Relaxed crystal structures

GdAg8Hg16Ga7S32 (P-42m), relaxed in r2SCAN:
{"group": "P-42m", "cell": {"a": 11.7, "c": 11.252}, "sites": [["Gd", "1c", 0, 0, 0.5], ["Ga", "1b", 0.5, 0.5, 0.5], ["Ga", "2f", 0.5, 0, 0.5], ["Ga", "4n", 0.2524, 0.2524, -0.002], ["Ag", "1a", 0, 0, 0], ["Ag", "1d", 0.5, 0.5, 0], ["Ag", "2e", 0.5, 0, 0], ["Ag", "4n", 0.252, 0.252, 0.505], ["Hg", "8o", 0.0008, 0.2564, 0.2407], ["Hg", "8o", 0.4993, 0.2511, 0.2523], ["S", "4n", 0.1303, 0.1303, 0.3678], ["S", "4n", 0.3851, 0.3851, 0.3872], ["S", "8o", 0.615, 0.114, 0.384], ["S", "4n", 0.3666, 0.3666, 0.883], ["S", "4n", 0.1361, 0.1361, 0.8866], ["S", "8o", 0.3694, 0.1386, 0.1102]]}

GdAg8Hg16Ga7S32 (P-42m), relaxed in HSEsol:
{"group": "P-42m", "cell": {"a": 11.593, "c": 11.117}, "sites": [["Gd", "1c", 0, 0, 0.5], ["Ga", "1b", 0.5, 0.5, 0.5], ["Ga", "2f", 0.5, 0, 0.5], ["Ga", "4n", 0.2523, 0.2523, -0.0017], ["Ag", "1a", 0, 0, 0], ["Ag", "1d", 0.5, 0.5, 0], ["Ag", "2e", 0.5, 0, 0], ["Ag", "4n", 0.2522, 0.2522, 0.5034], ["Hg", "8o", 0.0008, 0.2565, 0.2408], ["Hg", "8o", 0.4998, 0.251, 0.2521], ["S", "4n", 0.1299, 0.1299, 0.3665], ["S", "4n", 0.3852, 0.3852, 0.3858], ["S", "8o", 0.6152, 0.114, 0.3831], ["S", "4n", 0.3665, 0.3665, 0.8821], ["S", "4n", 0.1362, 0.1362, 0.8856], ["S", "8o", 0.3696, 0.1384, 0.1113]]}

GdAg8Hg15CdGa7S32 (P1), relaxed in r2SCAN:
{"group": "P1", "cell": {"a": 11.699, "b": 11.699, "c": 11.246, "alpha": 90, "beta": 90, "gamma": 90}, "sites": [["Gd", "1a", -0.0001, 0.0002, 0.5003], ["Ga", "1a", 0.4999, 0.5002, 0.4999], ["Ga", "1a", 0.5001, -0.0001, 0.4999], ["Ga", "1a", 0, 0.4997, 0.5], ["Ga", "1a", 0.2521, 0.2523, 0.998], ["Ga", "1a", 0.7472, 0.7477, 0.9979], ["Ga", "1a", 0.2528, 0.7476, 0.0019], ["Ga", "1a", 0.7479, 0.2525, 0.0019], ["Ag", "1a", 0.0002, -0.0002, -0.0004], ["Ag", "1a", 0.5005, 0.499, 0.0016], ["Ag", "1a", 0.4992, 0.0012, 0.0018], ["Ag", "1a", -0.0003, 0.5002, -0.0003], ["Ag", "1a", 0.2535, 0.2529, 0.5031], ["Ag", "1a", 0.7487, 0.7485, 0.5052], ["Ag", "1a", 0.2516, 0.7478, 0.4953], ["Ag", "1a", 0.7465, 0.2515, 0.4935], ["Hg", "1a", 0.0006, 0.2564, 0.241], ["Hg", "1a", 0.9992, 0.7434, 0.2405], ["Hg", "1a", 0.257, 0.9992, 0.7593], ["Hg", "1a", 0.7435, 0.0012, 0.7594], ["Hg", "1a", 0.9991, 0.2564, 0.7587], ["Hg", "1a", 0.0009, 0.7435, 0.7595], ["Hg", "1a", 0.7439, 0.9995, 0.2405], ["Hg", "1a", 0.2563, 0.0002, 0.241], ["Cd", "1a", 0.4997, 0.2508, 0.2515], ["Hg", "1a", 0.5005, 0.7488, 0.2523], ["Hg", "1a", 0.2511, 0.5001, 0.7477], ["Hg", "1a", 0.7485, 0.4996, 0.7477], ["Hg", "1a", 0.5006, 0.2511, 0.7477], ["Hg", "1a", 0.4994, 0.7489, 0.7477], ["Hg", "1a", 0.7485, 0.5012, 0.2524], ["Hg", "1a", 0.2507, 0.4989, 0.2523], ["S", "1a", 0.1303, 0.1303, 0.3679], ["S", "1a", 0.87, 0.8701, 0.3674], ["S", "1a", 0.1302, 0.8699, 0.6325], ["S", "1a", 0.8689, 0.1308, 0.6316], ["S", "1a", 0.3871, 0.3851, 0.3852], ["S", "1a", 0.6151, 0.6156, 0.3877], ["S", "1a", 0.385, 0.6148, 0.6129], ["S", "1a", 0.6148, 0.3851, 0.6127], ["S", "1a", 0.6133, 0.1141, 0.3823], ["S", "1a", 0.3847, 0.8856, 0.3843], ["S", "1a", 0.1144, 0.3845, 0.6154], ["S", "1a", 0.8862, 0.6149, 0.6161], ["S", "1a", 0.385, 0.1142, 0.6158], ["S", "1a", 0.6151, 0.8861, 0.616], ["S", "1a", 0.8857, 0.3849, 0.384], ["S", "1a", 0.114, 0.6148, 0.3839], ["S", "1a", 0.3667, 0.3666, 0.8834], ["S", "1a", 0.6329, 0.633, 0.8834], ["S", "1a", 0.3666, 0.6332, 0.1171], ["S", "1a", 0.6335, 0.3651, 0.1185], ["S", "1a", 0.1362, 0.1362, 0.8863], ["S", "1a", 0.8636, 0.8637, 0.8865], ["S", "1a", 0.1363, 0.8638, 0.1132], ["S", "1a", 0.8643, 0.1361, 0.1129], ["S", "1a", 0.3691, 0.1402, 0.112], ["S", "1a", 0.6304, 0.8616, 0.1103], ["S", "1a", 0.1389, 0.6305, 0.8897], ["S", "1a", 0.8614, 0.3695, 0.8894], ["S", "1a", 0.6303, 0.1386, 0.8901], ["S", "1a", 0.37, 0.8618, 0.8901], ["S", "1a", 0.8611, 0.6305, 0.1102], ["S", "1a", 0.1381, 0.3695, 0.11]]}

EuAg8Hg15Ga8S32 (P-4), relaxed in r2SCAN:
{"group": "P-4", "cell": {"a": 11.707, "c": 11.185}, "sites": [["Eu", "1a", 0, 0, 0], ["Hg", "1b", 0, 0, 0.5], ["Hg", "1c", 0.5, 0.5, 0], ["Hg", "1d", 0.5, 0.5, 0.5], ["Hg", "2g", 0, 0.5, -0.0003], ["Hg", "2g", 0, 0.5, 0.511], ["Hg", "4h", 0.2531, 0.2551, 0.0034], ["Hg", "4h", 0.2498, 0.2508, 0.5], ["Ag", "4h", -0.0032, 0.245, 0.7527], ["Ag", "4h", 0.4994, 0.2511, 0.7486], ["Ga", "4h", -0.0031, 0.2573, 0.2556], ["Ga", "4h", 0.5005, 0.25, 0.2502], ["S", "4h", 0.8775, 0.1474, 0.1436], ["S", "4h", 0.1146, 0.367, 0.1374], ["S", "4h", 0.1126, 0.1376, 0.3648], ["S", "4h", 0.8841, 0.3711, 0.3713], ["S", "4h", 0.3849, 0.1347, 0.1364], ["S", "4h", 0.6141, 0.3664, 0.136], ["S", "4h", 0.6182, 0.1351, 0.361], ["S", "4h", 0.3856, 0.3647, 0.3645]]}

GdAg8CuHg14Ga8S32 (P-4), relaxed in r2SCAN:
{"group": "P-4", "cell": {"a": 11.664, "c": 11.083}, "sites": [["Gd", "1a", 0, 0, 0], ["Cu", "1b", 0, 0, 0.5], ["Hg", "1c", 0.5, 0.5, 0], ["Hg", "1d", 0.5, 0.5, 0.5], ["Hg", "2g", 0, 0.5, 0.0026], ["Hg", "2g", 0, 0.5, 0.5078], ["Hg", "4h", 0.2571, 0.2607, 0.0101], ["Hg", "4h", 0.2418, 0.2416, 0.49], ["Ag", "4h", -0.003, 0.2384, 0.7498], ["Ag", "4h", 0.4996, 0.2523, 0.7446], ["Ga", "4h", -0.001, 0.2511, 0.2597], ["Ga", "4h", 0.5018, 0.2468, 0.2526], ["S", "4h", 0.8819, 0.1449, 0.1337], ["S", "4h", 0.1141, 0.3661, 0.1418], ["S", "4h", 0.0991, 0.1239, 0.3742], ["S", "4h", 0.8827, 0.3674, 0.3701], ["S", "4h", 0.3844, 0.1318, 0.1382], ["S", "4h", 0.6144, 0.3656, 0.137], ["S", "4h", 0.6214, 0.1337, 0.3631], ["S", "4h", 0.3856, 0.3617, 0.3664]]}

LiGdAg7Hg16Ga7S32 (P-42m), relaxed in r2SCAN:
{"group": "P-42m", "cell": {"a": 11.736, "c": 11.159}, "sites": [["Gd", "1a", 0, 0, 0], ["Li", "1c", 0, 0, 0.5], ["Ga", "1b", 0.5, 0.5, 0.5], ["Ga", "2f", 0.5, 0, 0.5], ["Ga", "4n", 0.2521, 0.2521, 0.9994], ["Ag", "1d", 0.5, 0.5, 0], ["Ag", "2e", 0.5, 0, 0], ["Ag", "4n", 0.2499, 0.2499, 0.4992], ["Hg", "8o", 0.017, 0.2572, 0.2631], ["Hg", "8o", 0.4988, 0.2509, 0.2504], ["S", "4n", 0.1188, 0.1188, 0.3868], ["S", "4n", 0.385, 0.385, 0.3866], ["S", "8o", 0.6138, 0.1152, 0.384], ["S", "4n", 0.366, 0.366, 0.8842], ["S", "4n", 0.1388, 0.1388, 0.8783], ["S", "8o", 0.3677, 0.1363, 0.1105]]}

GdAg8CuHg14Ga8S32 (P1), relaxed in r2SCAN:
{"group": "P1", "cell": {"a": 11.656, "b": 11.655, "c": 11.097, "alpha": 89.95, "beta": 89.99, "gamma": 90.03}, "sites": [["Gd", "1a", 0.0043, 0.0056, -0.0023], ["Cu", "1a", 0.2489, 0.2502, 0.0018], ["Hg", "1a", 0.4908, 0.4884, -0.007], ["Hg", "1a", 0.0114, 0.4923, 0.0087], ["Hg", "1a", 0.4927, 0.0058, 0.0124], ["Hg", "1a", 0.7411, 0.7341, 0.0074], ["Hg", "1a", 0.2635, 0.7411, 0.9882], ["Hg", "1a", 0.736, 0.258, 0.9875], ["Hg", "1a", 0.0004, 0.0015, 0.5024], ["Hg", "1a", 0.4995, 0.4964, 0.5027], ["Hg", "1a", 0.002, 0.5007, 0.5065], ["Hg", "1a", 0.4983, 0.0005, 0.4922], ["Hg", "1a", 0.2478, 0.25, 0.4968], ["Hg", "1a", 0.7509, 0.7487, 0.4971], ["Hg", "1a", 0.2515, 0.7499, 0.5043], ["Hg", "1a", 0.749, 0.2485, 0.4954], ["Ag", "1a", 0.0048, 0.2397, 0.7636], ["Ag", "1a", -0.0039, 0.7582, 0.7593], ["Ag", "1a", 0.2497, 0.0034, 0.2351], ["Ag", "1a", 0.756, 0.0006, 0.2419], ["Ag", "1a", 0.4923, 0.2578, 0.7555], ["Ag", "1a", 0.502, 0.7489, 0.747], ["Ag", "1a", 0.2455, 0.4954, 0.2448], ["Ag", "1a", 0.75, 0.501, 0.2524], ["Ga", "1a", 0.0035, 0.2555, 0.2497], ["Ga", "1a", 0.002, 0.7464, 0.2532], ["Ga", "1a", 0.2563, 0.0037, 0.7484], ["Ga", "1a", 0.7437, 0.0011, 0.7463], ["Ga", "1a", 0.4963, 0.2492, 0.2456], ["Ga", "1a", 0.498, 0.7502, 0.2503], ["Ga", "1a", 0.2481, 0.4946, 0.7536], ["Ga", "1a", 0.7528, 0.499, 0.7493], ["S", "1a", 0.8819, 0.1457, 0.1327], ["S", "1a", 0.1181, 0.8564, 0.1317], ["S", "1a", 0.1558, 0.1237, 0.8734], ["S", "1a", 0.8537, 0.886, 0.8692], ["S", "1a", 0.1273, 0.3509, 0.1262], ["S", "1a", 0.8887, 0.6313, 0.136], ["S", "1a", 0.3712, 0.8867, 0.8624], ["S", "1a", 0.6278, 0.1137, 0.8624], ["S", "1a", 0.1144, 0.1326, 0.3616], ["S", "1a", 0.887, 0.8656, 0.3632], ["S", "1a", 0.1357, 0.8872, 0.6397], ["S", "1a", 0.8648, 0.1163, 0.638], ["S", "1a", 0.8875, 0.3678, 0.366], ["S", "1a", 0.1178, 0.6321, 0.3666], ["S", "1a", 0.3689, 0.1174, 0.6308], ["S", "1a", 0.6329, 0.8849, 0.6297], ["S", "1a", 0.3742, 0.1491, 0.1243], ["S", "1a", 0.6148, 0.8648, 0.1354], ["S", "1a", 0.1315, 0.6153, 0.8629], ["S", "1a", 0.8687, 0.3855, 0.8651], ["S", "1a", 0.6148, 0.3682, 0.1367], ["S", "1a", 0.3857, 0.6318, 0.1357], ["S", "1a", 0.3485, 0.3739, 0.876], ["S", "1a", 0.6315, 0.61, 0.8631], ["S", "1a", 0.6159, 0.1336, 0.3573], ["S", "1a", 0.3794, 0.8664, 0.3602], ["S", "1a", 0.1322, 0.3794, 0.6384], ["S", "1a", 0.8666, 0.619, 0.638], ["S", "1a", 0.3847, 0.3655, 0.3638], ["S", "1a", 0.6127, 0.6346, 0.3656], ["S", "1a", 0.3639, 0.6111, 0.6387], ["S", "1a", 0.6364, 0.3825, 0.6367]]}

GdAg8CuHg14Ga8S32 (P1), relaxed in r2SCAN:
{"group": "P1", "cell": {"a": 11.574, "b": 11.593, "c": 11.237, "alpha": 90.01, "beta": 90.07, "gamma": 90.22}, "sites": [["Gd", "1a", 0.0106, 0.0117, 1.0065], ["Cu", "1a", -0.0019, 0.2522, 0.7483], ["Hg", "1a", 0.4908, 0.4888, 0.993], ["Hg", "1a", 0.0093, 0.4905, 0.0043], ["Hg", "1a", 0.5017, 0.0071, 0.0059], ["Hg", "1a", 0.7452, 0.7354, 0.0046], ["Hg", "1a", 0.2657, 0.741, 0.9864], ["Hg", "1a", 0.7413, 0.2653, 0.9908], ["Hg", "1a", -0.0023, 0.0016, 0.5035], ["Hg", "1a", 0.5002, 0.4978, 0.5048], ["Hg", "1a", 0.0036, 0.5016, 0.5081], ["Hg", "1a", 0.5015, -0.0022, 0.4973], ["Hg", "1a", 0.2451, 0.2518, 0.4983], ["Hg", "1a", 0.7509, 0.7487, 0.5004], ["Hg", "1a", 0.2555, 0.749, 0.499], ["Hg", "1a", 0.7497, 0.2458, 0.5014], ["Ag", "1a", 0.2346, 0.234, -0.0016], ["Ag", "1a", 0.9967, 0.7617, 0.7619], ["Ag", "1a", 0.2438, 0.0033, 0.2379], ["Ag", "1a", 0.7554, -0.0007, 0.2431], ["Ag", "1a", 0.4926, 0.2547, 0.7515], ["Ag", "1a", 0.5011, 0.7513, 0.7513], ["Ag", "1a", 0.2528, 0.4976, 0.2485], ["Ag", "1a", 0.7492, 0.5033, 0.2539], ["Ga", "1a", -0.0026, 0.2594, 0.2562], ["Ga", "1a", 0.0015, 0.7446, 0.254], ["Ga", "1a", 0.2487, 0.0033, 0.7411], ["Ga", "1a", 0.7521, 0.0071, 0.7501], ["Ga", "1a", 0.4999, 0.247, 0.2499], ["Ga", "1a", 0.4998, 0.7518, 0.2495], ["Ga", "1a", 0.2457, 0.4941, 0.7519], ["Ga", "1a", 0.7568, 0.4971, 0.7487], ["S", "1a", 0.879, 0.1481, 0.1365], ["S", "1a", 0.1196, 0.8533, 0.1331], ["S", "1a", 0.1268, 0.1244, 0.8426], ["S", "1a", 0.8602, 0.8922, 0.8751], ["S", "1a", 0.1195, 0.3599, 0.1386], ["S", "1a", 0.8884, 0.6299, 0.1353], ["S", "1a", 0.3655, 0.8931, 0.8617], ["S", "1a", 0.6324, 0.1191, 0.862], ["S", "1a", 0.1111, 0.1344, 0.3626], ["S", "1a", 0.8863, 0.8646, 0.3635], ["S", "1a", 0.1345, 0.8816, 0.6326], ["S", "1a", 0.8751, 0.1256, 0.6438], ["S", "1a", 0.8822, 0.3707, 0.3716], ["S", "1a", 0.1178, 0.6305, 0.3669], ["S", "1a", 0.3671, 0.1162, 0.6289], ["S", "1a", 0.6391, 0.888, 0.6361], ["S", "1a", 0.3829, 0.1381, 0.1332], ["S", "1a", 0.6172, 0.864, 0.1331], ["S", "1a", 0.1312, 0.6152, 0.8627], ["S", "1a", 0.8783, 0.3762, 0.8551], ["S", "1a", 0.6144, 0.3691, 0.1378], ["S", "1a", 0.3871, 0.633, 0.1345], ["S", "1a", 0.353, 0.3771, 0.8685], ["S", "1a", 0.6357, 0.6084, 0.8629], ["S", "1a", 0.6193, 0.1321, 0.3622], ["S", "1a", 0.382, 0.8683, 0.3599], ["S", "1a", 0.1243, 0.3734, 0.6435], ["S", "1a", 0.8689, 0.6206, 0.6401], ["S", "1a", 0.3866, 0.3639, 0.3663], ["S", "1a", 0.6125, 0.6364, 0.3671], ["S", "1a", 0.3627, 0.6118, 0.6383], ["S", "1a", 0.637, 0.3832, 0.6373]]}
